Relaxed surfaces of La2Ir3Al5 (Ibam)

Miller indices refer to the conventional cell with roughly a = 10.3 Å, b = 12.8 Å, c = 5.8 Å. A slab's termination, or an adsorbate's site, needn't be the most stable one. Unless it was free, the lattice is the bulk crystal's, which may come from another functional.

A (010) slab (20 Al, 12 Ir and 8 La atoms), relaxed in r2SCAN with the first 24 atoms held:
40
Lattice="5.8298 0 0 0 10.3252 0 0 0 29.3283" pbc="T T F"
Al 1.457 0 11.489
Al 4.372 0 11.489
Ir 1.457 5.163 11.489
Ir 4.372 5.163 11.489
Al 2.915 3.479 12.621
Al 0 6.846 12.621
Ir 2.915 1.054 13.319
La 0 2.33 13.263
La 2.915 7.995 13.263
Ir 0 9.271 13.319
Al 1.457 5.163 14.169
Al 4.372 5.163 14.169
Al 1.457 0 15.159
Al 4.372 0 15.159
Ir 0 4.109 16.01
Ir 2.915 6.216 16.01
La 2.915 2.832 16.065
La 0 7.493 16.065
Al 0 1.683 16.707
Al 2.915 8.642 16.707
Ir 1.457 0 17.839
Ir 4.372 0 17.839
Al 1.457 5.163 17.839
Al 4.372 5.163 17.839
Al 1.457 0 8.374
Al 4.372 0 8.374
La 2.915 2.665 9.747
La 0 7.66 9.747
Ir 0 1.31 9.78
Ir 2.915 9.015 9.78
Al 0 3.763 10.186
Al 2.915 6.562 10.186
Al 2.915 1.399 19.143
Al 0 8.926 19.143
Ir 2.915 3.852 19.548
Ir 0 6.473 19.548
La 0 2.497 19.582
La 2.915 7.828 19.582
Al 1.457 5.163 20.954
Al 4.372 5.163 20.954

A (010) slab (20 Al, 12 Ir and 8 La atoms), relaxed in r2SCAN with the first 20 atoms held:
40
Lattice="5.8298 0 0 0 10.3252 0 0 0 29.3283" pbc="T T F"
Al 1.457 0 7.124
Al 4.372 0 7.124
Ir 0 1.31 8.53
La 2.915 2.665 8.497
La 0 7.66 8.497
Ir 2.915 9.015 8.53
Al 0 3.763 8.936
Al 2.915 6.562 8.936
Al 1.457 0 10.239
Al 4.372 0 10.239
Ir 1.457 5.163 10.239
Ir 4.372 5.163 10.239
Al 2.915 3.479 11.371
Al 0 6.846 11.371
La 0 2.33 12.013
La 2.915 7.995 12.013
Ir 2.915 1.054 12.069
Ir 0 9.271 12.069
Al 1.457 5.163 12.919
Al 4.372 5.163 12.919
Al 1.457 0 13.837
Al 4.372 0 13.837
Ir 0 4.16 14.826
Ir 2.915 6.165 14.826
La 2.915 2.839 14.954
La 0 7.487 14.954
Al 0 1.7 15.279
Al 2.915 8.626 15.279
Ir 1.457 0 16.444
Ir 4.372 0 16.444
Al 1.457 5.163 16.725
Al 4.372 5.163 16.725
Al 2.915 1.282 17.894
Al 0 9.043 17.894
La 0 2.465 18.212
La 2.915 7.86 18.212
Ir 2.915 3.748 18.359
Ir 0 6.577 18.359
Al 1.457 5.163 19.659
Al 4.372 5.163 19.659

A (010) slab with O added as an adsorbate (40 Al, 24 Ir, 16 La and 1 O atoms), relaxed in r2SCAN with the first 40 atoms held:
81
Lattice="-11.6595 0 0 -5.8298 -10.3252 0 0 0 29.3283" pbc="T T F"
Al -10.202 0 7.124
Al -7.287 0 7.124
Al -4.372 0 7.124
Al -1.457 0 7.124
Ir -11.66 -9.015 8.53
Ir -5.83 -9.015 8.53
La -14.574 -7.66 8.497
La -8.745 -7.66 8.497
La -11.66 -2.665 8.497
La -5.83 -2.665 8.497
Ir -8.745 -1.31 8.53
Ir -2.915 -1.31 8.53
Al -11.66 -6.562 8.936
Al -5.83 -6.562 8.936
Al -8.745 -3.763 8.936
Al -2.915 -3.763 8.936
Ir -13.117 -5.163 10.239
Ir -10.202 -5.163 10.239
Ir -7.287 -5.163 10.239
Ir -4.372 -5.163 10.239
Al -10.202 0 10.239
Al -7.287 0 10.239
Al -4.372 0 10.239
Al -1.457 0 10.239
Al -14.574 -6.846 11.371
Al -8.745 -6.846 11.371
Al -11.66 -3.479 11.371
Al -5.83 -3.479 11.371
La -11.66 -7.995 12.013
La -5.83 -7.995 12.013
La -8.745 -2.33 12.013
La -2.915 -2.33 12.013
Ir -14.574 -9.271 12.069
Ir -8.745 -9.271 12.069
Ir -11.66 -1.054 12.069
Ir -5.83 -1.054 12.069
Al -13.117 -5.163 12.919
Al -10.202 -5.163 12.919
Al -7.287 -5.163 12.919
Al -4.372 -5.163 12.919
Al -7.293 -0.001 13.835
Al -4.366 -0.001 13.835
Al -16.039 -10.316 13.857
Al -7.28 -10.316 13.857
Ir -11.66 -6.167 14.822
Ir -5.83 -6.177 14.794
Ir -8.746 -4.155 14.813
Ir -2.914 -4.156 14.813
La -14.578 -7.484 14.94
La -8.741 -7.485 14.94
La -11.659 -2.836 14.929
La -5.83 -2.814 14.944
Al -11.659 -8.632 15.264
Al -8.752 -1.704 15.296
Al -2.908 -1.704 15.296
Al -5.83 -8.615 15.387
Ir -13.128 -10.312 16.439
Ir -10.191 -10.313 16.439
Ir -10.21 -0.035 16.467
Ir -1.45 -0.035 16.467
Al -7.263 -5.172 16.703
Al -4.396 -5.173 16.703
Al -13.111 -5.143 16.707
Al -10.207 -5.143 16.707
Al -14.595 -9.013 17.87
Al -8.725 -9.013 17.87
Al -11.66 -1.379 17.89
Al -5.83 -1.198 17.926
La -11.66 -7.878 18.186
La -8.683 -2.521 18.232
La -2.978 -2.521 18.233
Ir -14.572 -6.547 18.3
Ir -8.745 -6.547 18.301
Ir -5.829 -3.684 18.27
Ir -11.659 -3.83 18.387
La -5.83 -7.855 18.471
Al -13.173 -5.185 19.688
Al -10.146 -5.187 19.689
Al -7.19 -5.23 19.695
Al -4.469 -5.231 19.695
O -5.83 -6.249 20.286

A (010) slab with OH added as an adsorbate (40 Al, 1 H, 24 Ir, 16 La and 1 O atoms), relaxed in r2SCAN with the first 40 atoms held:
82
Lattice="-11.6595 0 0 -5.8298 -10.3252 0 0 0 29.3283" pbc="T T F"
Al -10.202 0 7.124
Al -7.287 0 7.124
Al -4.372 0 7.124
Al -1.457 0 7.124
Ir -11.66 -9.015 8.53
Ir -5.83 -9.015 8.53
La -14.574 -7.66 8.497
La -8.745 -7.66 8.497
La -11.66 -2.665 8.497
La -5.83 -2.665 8.497
Ir -8.745 -1.31 8.53
Ir -2.915 -1.31 8.53
Al -11.66 -6.562 8.936
Al -5.83 -6.562 8.936
Al -8.745 -3.763 8.936
Al -2.915 -3.763 8.936
Ir -13.117 -5.163 10.239
Ir -10.202 -5.163 10.239
Ir -7.287 -5.163 10.239
Ir -4.372 -5.163 10.239
Al -10.202 0 10.239
Al -7.287 0 10.239
Al -4.372 0 10.239
Al -1.457 0 10.239
Al -14.574 -6.846 11.371
Al -8.745 -6.846 11.371
Al -11.66 -3.479 11.371
Al -5.83 -3.479 11.371
La -11.66 -7.995 12.013
La -5.83 -7.995 12.013
La -8.745 -2.33 12.013
La -2.915 -2.33 12.013
Ir -14.574 -9.271 12.069
Ir -8.745 -9.271 12.069
Ir -11.66 -1.054 12.069
Ir -5.83 -1.054 12.069
Al -13.117 -5.163 12.919
Al -10.202 -5.163 12.919
Al -7.287 -5.163 12.919
Al -4.372 -5.163 12.919
Al -10.206 -0.004 13.839
Al -7.283 -0.004 13.839
Al -4.373 -0.003 13.844
Al -1.457 -0.003 13.844
Ir -11.652 -6.172 14.819
Ir -5.837 -6.172 14.819
Ir -8.745 -4.165 14.829
Ir -2.915 -4.152 14.808
La -14.574 -7.508 14.926
La -8.745 -7.492 14.934
La -11.664 -2.845 14.953
La -5.826 -2.845 14.953
Al -11.654 -8.629 15.297
Al -5.836 -8.629 15.297
Al -8.745 -1.7 15.269
Al -2.915 -1.697 15.299
Ir -10.209 -0.015 16.45
Ir -7.28 -0.015 16.45
Ir -10.194 -10.319 16.458
Ir -7.295 -10.319 16.458
Al -13.127 -5.171 16.707
Al -10.198 -5.186 16.723
Al -7.291 -5.186 16.723
Al -4.362 -5.171 16.707
Al -14.574 -9.08 17.902
Al -8.745 -8.985 17.886
Al -11.675 -1.302 17.893
Al -5.814 -1.302 17.893
La -11.697 -7.838 18.232
La -5.793 -7.838 18.232
La -8.745 -2.454 18.191
La -2.915 -2.501 18.24
Ir -14.574 -6.575 18.317
Ir -11.681 -3.771 18.338
Ir -5.808 -3.771 18.338
Ir -8.745 -6.527 18.388
Al -13.157 -5.15 19.711
Al -4.332 -5.15 19.711
Al -10.238 -5.145 19.687
Al -7.252 -5.145 19.687
O -2.915 -4.187 20.601
H -2.915 -3.737 21.453

A (010) slab with OH added as an adsorbate (40 Al, 1 H, 24 Ir, 16 La and 1 O atoms), relaxed in r2SCAN with the first 40 atoms held:
82
Lattice="-11.6595 0 0 -5.8298 -10.3252 0 0 0 29.3283" pbc="T T F"
Al -10.202 0 7.124
Al -7.287 0 7.124
Al -4.372 0 7.124
Al -1.457 0 7.124
Ir -11.66 -9.015 8.53
Ir -5.83 -9.015 8.53
La -14.574 -7.66 8.497
La -8.745 -7.66 8.497
La -11.66 -2.665 8.497
La -5.83 -2.665 8.497
Ir -8.745 -1.31 8.53
Ir -2.915 -1.31 8.53
Al -11.66 -6.562 8.936
Al -5.83 -6.562 8.936
Al -8.745 -3.763 8.936
Al -2.915 -3.763 8.936
Ir -13.117 -5.163 10.239
Ir -10.202 -5.163 10.239
Ir -7.287 -5.163 10.239
Ir -4.372 -5.163 10.239
Al -10.202 0 10.239
Al -7.287 0 10.239
Al -4.372 0 10.239
Al -1.457 0 10.239
Al -14.574 -6.846 11.371
Al -8.745 -6.846 11.371
Al -11.66 -3.479 11.371
Al -5.83 -3.479 11.371
La -11.66 -7.995 12.013
La -5.83 -7.995 12.013
La -8.745 -2.33 12.013
La -2.915 -2.33 12.013
Ir -14.574 -9.271 12.069
Ir -8.745 -9.271 12.069
Ir -11.66 -1.054 12.069
Ir -5.83 -1.054 12.069
Al -13.117 -5.163 12.919
Al -10.202 -5.163 12.919
Al -7.287 -5.163 12.919
Al -4.372 -5.163 12.919
Al -7.284 -10.323 13.85
Al -4.373 0 13.835
Al -10.202 0 13.858
Al -7.289 -0.002 13.852
Ir -11.637 -6.168 14.799
Ir -5.828 -6.178 14.82
Ir -2.937 -4.158 14.799
Ir -8.748 -4.148 14.822
La -14.581 -7.489 14.902
La -11.651 -2.837 14.904
La -8.738 -7.491 14.955
La -5.835 -2.837 14.957
Al -11.667 -8.62 15.299
Al -5.822 -8.638 15.315
Al -8.751 -1.687 15.315
Al -2.906 -1.706 15.292
Ir -4.378 -0.008 16.419
Ir -13.127 -10.296 16.477
Ir -10.207 -0.004 16.494
Ir -1.457 -0.024 16.474
Al -13.117 -5.161 16.633
Al -7.287 -5.163 16.721
Al -4.369 -5.194 16.72
Al -10.205 -5.143 16.72
Al -8.791 -9.062 17.893
Al -14.599 -8.898 17.853
Al -11.656 -1.423 17.855
Al -5.807 -1.269 17.896
La -5.898 -7.891 18.241
La -11.701 -7.787 18.235
La -2.9 -2.537 18.224
La -8.704 -2.439 18.239
Ir -8.757 -6.575 18.324
Ir -5.805 -3.759 18.327
Ir -14.385 -6.426 18.412
Ir -11.841 -3.893 18.407
Al -4.443 -5.281 19.631
Al -7.29 -5.157 19.642
Al -10.136 -5.068 19.624
Al -13.127 -5.148 20.124
O -13.292 -5.047 21.831
H -12.721 -4.479 22.351

A (010) slab with CO added as an adsorbate (40 Al, 1 C, 24 Ir, 16 La and 1 O atoms), relaxed in r2SCAN with the first 40 atoms held:
82
Lattice="-11.6595 0 0 -5.8298 -10.3252 0 0 0 29.3283" pbc="T T F"
Al -10.202 0 7.124
Al -7.287 0 7.124
Al -4.372 0 7.124
Al -1.457 0 7.124
Ir -11.66 -9.015 8.53
Ir -5.83 -9.015 8.53
La -14.574 -7.66 8.497
La -8.745 -7.66 8.497
La -11.66 -2.665 8.497
La -5.83 -2.665 8.497
Ir -8.745 -1.31 8.53
Ir -2.915 -1.31 8.53
Al -11.66 -6.562 8.936
Al -5.83 -6.562 8.936
Al -8.745 -3.763 8.936
Al -2.915 -3.763 8.936
Ir -13.117 -5.163 10.239
Ir -10.202 -5.163 10.239
Ir -7.287 -5.163 10.239
Ir -4.372 -5.163 10.239
Al -10.202 0 10.239
Al -7.287 0 10.239
Al -4.372 0 10.239
Al -1.457 0 10.239
Al -14.574 -6.846 11.371
Al -8.745 -6.846 11.371
Al -11.66 -3.479 11.371
Al -5.83 -3.479 11.371
La -11.66 -7.995 12.013
La -5.83 -7.995 12.013
La -8.745 -2.33 12.013
La -2.915 -2.33 12.013
Ir -14.574 -9.271 12.069
Ir -8.745 -9.271 12.069
Ir -11.66 -1.054 12.069
Ir -5.83 -1.054 12.069
Al -13.117 -5.163 12.919
Al -10.202 -5.163 12.919
Al -7.287 -5.163 12.919
Al -4.372 -5.163 12.919
Al -10.204 -0.007 13.833
Al -7.285 -0.006 13.833
Al -4.374 -0.006 13.824
Al -1.456 -0.006 13.823
Ir -11.675 -6.168 14.833
Ir -5.814 -6.167 14.833
Ir -8.745 -4.172 14.815
La -14.574 -7.472 14.895
Ir -2.915 -4.206 14.897
La -8.745 -7.508 14.952
La -11.653 -2.851 14.979
La -5.836 -2.851 14.979
Al -2.915 -1.724 15.242
Al -11.671 -8.617 15.278
Al -5.818 -8.617 15.276
Al -8.745 -1.701 15.269
Ir -16.03 -10.308 16.433
Ir -13.117 -10.31 16.434
Ir -4.372 -0.013 16.411
Ir -1.457 -0.013 16.41
Al -10.184 -5.181 16.71
Al -7.306 -5.18 16.71
Al -13.098 -5.217 16.773
Al -4.39 -5.216 16.774
Al -14.573 -8.947 17.766
Al -8.743 -9.133 17.893
Al -11.667 -1.236 17.894
Al -5.819 -1.238 17.896
La -11.556 -7.878 18.231
La -5.93 -7.877 18.228
La -2.913 -2.51 18.163
La -8.743 -2.414 18.221
Ir -8.745 -6.67 18.331
Ir -11.542 -3.683 18.318
Ir -5.948 -3.685 18.319
Ir -14.575 -6.613 18.76
Al -12.903 -5.093 19.617
Al -4.585 -5.091 19.619
Al -10.126 -5.158 19.653
Al -7.365 -5.158 19.655
C -14.568 -7.677 20.28
O -14.562 -8.332 21.243

A (010) slab with CO added as an adsorbate (40 Al, 1 C, 24 Ir, 16 La and 1 O atoms), relaxed in r2SCAN with the first 40 atoms held:
82
Lattice="-11.6595 0 0 -5.8298 -10.3252 0 0 0 29.3283" pbc="T T F"
Al -10.202 0 7.124
Al -7.287 0 7.124
Al -4.372 0 7.124
Al -1.457 0 7.124
Ir -11.66 -9.015 8.53
Ir -5.83 -9.015 8.53
La -14.574 -7.66 8.497
La -8.745 -7.66 8.497
La -11.66 -2.665 8.497
La -5.83 -2.665 8.497
Ir -8.745 -1.31 8.53
Ir -2.915 -1.31 8.53
Al -11.66 -6.562 8.936
Al -5.83 -6.562 8.936
Al -8.745 -3.763 8.936
Al -2.915 -3.763 8.936
Ir -13.117 -5.163 10.239
Ir -10.202 -5.163 10.239
Ir -7.287 -5.163 10.239
Ir -4.372 -5.163 10.239
Al -10.202 0 10.239
Al -7.287 0 10.239
Al -4.372 0 10.239
Al -1.457 0 10.239
Al -14.574 -6.846 11.371
Al -8.745 -6.846 11.371
Al -11.66 -3.479 11.371
Al -5.83 -3.479 11.371
La -11.66 -7.995 12.013
La -5.83 -7.995 12.013
La -8.745 -2.33 12.013
La -2.915 -2.33 12.013
Ir -14.574 -9.271 12.069
Ir -8.745 -9.271 12.069
Ir -11.66 -1.054 12.069
Ir -5.83 -1.054 12.069
Al -13.117 -5.163 12.919
Al -10.202 -5.163 12.919
Al -7.287 -5.163 12.919
Al -4.372 -5.163 12.919
Al -10.205 0 13.824
Al -7.289 -0.001 13.823
Al -4.371 -0.001 13.821
Al -1.459 0.001 13.832
Ir -5.832 -6.188 14.816
Ir -11.667 -6.144 14.828
Ir -8.735 -4.172 14.821
Ir -2.901 -4.131 14.818
La -14.584 -7.481 14.947
La -5.818 -2.84 14.94
La -8.738 -7.541 15.03
La -11.671 -2.779 15.008
Al -11.683 -8.604 15.238
Al -5.815 -8.619 15.343
Al -8.725 -1.716 15.253
Al -2.935 -1.697 15.359
Ir -10.216 -10.283 16.408
Ir -10.193 -0.021 16.409
Ir -7.28 -0.003 16.419
Ir -7.287 -10.317 16.462
Al -10.196 -5.159 16.698
Al -7.249 -5.198 16.713
Al -4.363 -5.152 16.727
Al -13.14 -5.11 16.725
Al -14.584 -9.08 17.874
Al -5.789 -1.263 17.862
Al -8.891 -9.133 18.095
La -11.743 -7.782 18.144
Al -11.484 -1.243 18.079
La -8.637 -2.536 18.171
Ir -14.6 -6.601 18.345
Ir -8.731 -6.611 18.313
Ir -5.814 -3.733 18.346
La -5.825 -8.017 18.439
Ir -11.617 -3.764 18.36
La -2.838 -2.272 18.487
C -1.288 -0.014 18.535
O -2.395 -0.02 19.378
Al -10.162 -5.201 19.626
Al -7.252 -5.221 19.615
Al -13.142 -5.138 19.612
Al -4.361 -5.145 19.655

A (010) slab (40 Al, 24 Ir and 16 La atoms), relaxed in r2SCAN with the first 40 atoms held:
80
Lattice="-11.6595 0 0 -5.8298 -10.3252 0 0 0 29.3283" pbc="T T F"
Al -10.202 0 7.124
Al -7.287 0 7.124
Al -4.372 0 7.124
Al -1.457 0 7.124
Ir -11.66 -9.015 8.53
Ir -5.83 -9.015 8.53
La -14.574 -7.66 8.497
La -8.745 -7.66 8.497
La -11.66 -2.665 8.497
La -5.83 -2.665 8.497
Ir -8.745 -1.31 8.53
Ir -2.915 -1.31 8.53
Al -11.66 -6.562 8.936
Al -5.83 -6.562 8.936
Al -8.745 -3.763 8.936
Al -2.915 -3.763 8.936
Ir -13.117 -5.163 10.239
Ir -10.202 -5.163 10.239
Ir -7.287 -5.163 10.239
Ir -4.372 -5.163 10.239
Al -10.202 0 10.239
Al -7.287 0 10.239
Al -4.372 0 10.239
Al -1.457 0 10.239
Al -14.574 -6.846 11.371
Al -8.745 -6.846 11.371
Al -11.66 -3.479 11.371
Al -5.83 -3.479 11.371
La -11.66 -7.995 12.013
La -5.83 -7.995 12.013
La -8.745 -2.33 12.013
La -2.915 -2.33 12.013
Ir -14.574 -9.271 12.069
Ir -8.745 -9.271 12.069
Ir -11.66 -1.054 12.069
Ir -5.83 -1.054 12.069
Al -13.117 -5.163 12.919
Al -10.202 -5.163 12.919
Al -7.287 -5.163 12.919
Al -4.372 -5.163 12.919
Al -10.201 0 13.837
Al -7.288 -0.001 13.836
Al -4.372 -0.001 13.836
Al -1.458 -0.001 13.837
Ir -11.657 -6.164 14.828
Ir -5.832 -6.167 14.827
Ir -8.744 -4.157 14.827
Ir -2.915 -4.159 14.828
La -14.575 -7.483 14.952
La -8.745 -7.488 14.957
La -11.658 -2.84 14.955
La -5.831 -2.84 14.954
Al -11.661 -8.625 15.274
Al -5.829 -8.628 15.276
Al -8.745 -1.694 15.281
Al -2.915 -1.697 15.272
Ir -16.031 -10.321 16.449
Ir -13.115 -10.321 16.448
Ir -10.201 -10.322 16.442
Ir -1.456 -0.001 16.444
Al -13.118 -5.163 16.725
Al -10.199 -5.161 16.725
Al -7.288 -5.162 16.724
Al -4.372 -5.163 16.724
Al -8.743 -9.055 17.902
Al -14.572 -9.034 17.895
Al -11.658 -1.279 17.898
Al -5.827 -1.277 17.896
La -11.654 -7.856 18.21
La -5.832 -7.858 18.211
La -8.742 -2.467 18.215
La -2.913 -2.467 18.206
Ir -14.574 -6.568 18.37
Ir -8.744 -6.588 18.354
Ir -11.657 -3.745 18.359
Ir -5.831 -3.743 18.358
Al -13.102 -5.168 19.661
Al -10.192 -5.16 19.657
Al -7.295 -5.16 19.656
Al -4.386 -5.165 19.66
